Relaxed structures: Fd-3m SrPd2(111) on Fm-3m Rb2Se(111)

1 cell of SrPd2(111) on 1 of Rb2Se(111), with [01-1] along [10-1]; the film is strained by +2.0% and +2.0% in the plane and −1.6% along its normal. The learned potential PET-MAD placed the film on the substrate, for up to three pairs of terminations. DFT then relaxed up to 6 Å on each side of the interface, with the rest of the substrate held and the rest of the film rigid, and the same atoms of each slab alone.

The interface (12 Pd, 8 Rb, 4 Se and 6 Sr atoms), relaxed in r2SCAN+rVV10:
30
Lattice="5.6517 0 0 -2.8258 4.8945 0 0 0 43.2" pbc="T T F"
Rb -0.002 3.27 6.518
Se -0.003 0.01 7.69
Rb 2.827 1.638 8.897
Rb 0 0 11.193
Se 2.826 1.632 12.346
Rb 0 3.263 13.5
Rb 2.826 1.632 15.807
Se 0 3.263 16.961
Rb 0 0 18.114
Rb -0.021 3.26 20.385
Se 2.797 4.89 21.557
Rb 2.791 1.619 22.85
Pd 2.79 4.874 24.053
Sr -0.041 3.244 24.677
Pd 1.373 0.802 26.261
Pd 4.19 0.801 26.26
Pd 2.779 3.239 26.26
Sr -0.048 3.248 27.996
Pd 2.777 1.615 28.486
Sr 2.781 4.878 28.989
Pd 1.368 2.43 30.707
Pd 4.194 2.429 30.706
Pd -0.039 4.876 30.71
Sr 2.783 4.873 32.39
Pd -0.043 3.245 32.928
Sr 2.781 1.612 33.393
Pd -0.044 1.596 35.131
Pd -1.474 4.068 35.133
Pd 1.381 4.068 35.131
Sr 2.779 1.615 36.707

The strained slab of Fd-3m SrPd2(111) alone (12 Pd and 6 Sr atoms), relaxed in r2SCAN+rVV10:
18
Lattice="5.6517 0 0 -2.8258 4.8945 0 0 0 25.6" pbc="T T F"
Pd 2.784 4.872 6.525
Sr -0.047 3.24 6.776
Pd 1.383 0.805 8.633
Pd 4.177 0.803 8.633
Pd 2.778 3.222 8.632
Sr -0.05 3.244 10.254
Pd 2.776 1.611 10.842
Sr 2.778 4.874 11.329
Pd 1.365 2.427 13.041
Pd 4.19 2.426 13.041
Pd -0.043 4.873 13.045
Sr 2.779 4.87 14.725
Pd -0.047 3.243 15.262
Sr 2.777 1.609 15.728
Pd -0.048 1.593 17.466
Pd -1.478 4.066 17.468
Pd 1.377 4.066 17.466
Sr 2.776 1.612 19.042

The interface (12 Pd, 8 Rb, 4 Se and 6 Sr atoms), relaxed in r2SCAN+rVV10:
30
Lattice="5.6517 0 0 -2.8258 4.8945 0 0 0 44.8" pbc="T T F"
Rb -0.002 3.27 7.152
Se -0.003 0.01 8.323
Rb 2.827 1.638 9.53
Rb 0 0 11.826
Se 2.826 1.632 12.979
Rb 0 3.263 14.133
Rb 2.826 1.632 16.44
Se 0 3.263 17.594
Rb 0 0 18.748
Rb -0.022 3.252 21.085
Se 2.8 4.883 22.178
Rb 2.797 1.621 23.468
Sr 2.783 4.88 25.209
Pd 1.342 2.441 26.728
Pd 4.187 2.435 26.738
Pd -0.057 4.872 26.737
Sr 2.754 4.885 28.493
Pd 2.752 1.622 28.937
Sr -0.075 3.255 29.489
Pd 1.339 0.804 31.175
Pd 4.162 0.809 31.171
Pd 2.751 3.256 31.172
Sr -0.075 3.249 32.856
Pd 2.75 4.885 33.361
Sr 2.749 1.62 33.928
Pd -0.075 1.611 35.543
Pd -1.498 4.075 35.54
Pd 1.348 4.074 35.539
Sr 2.752 1.619 37.384
Pd -0.074 3.26 37.646

The strained slab of Fd-3m SrPd2(111) alone (12 Pd and 6 Sr atoms), relaxed in r2SCAN+rVV10:
18
Lattice="5.6517 0 0 -2.8258 4.8945 0 0 0 25.6" pbc="T T F"
Sr 2.738 4.887 6.543
Pd 1.319 2.442 8.126
Pd 4.161 2.439 8.13
Pd -0.084 4.875 8.132
Sr 2.739 4.885 9.873
Pd 2.739 1.622 10.334
Sr -0.088 3.254 10.875
Pd 1.327 0.804 12.566
Pd 4.149 0.809 12.562
Pd 2.738 3.256 12.562
Sr -0.087 3.249 14.246
Pd 2.737 4.885 14.751
Sr 2.737 1.62 15.319
Pd -0.088 1.611 16.934
Pd -1.511 4.075 16.93
Pd 1.335 4.074 16.93
Sr 2.739 1.619 18.775
Pd -0.087 3.26 19.037
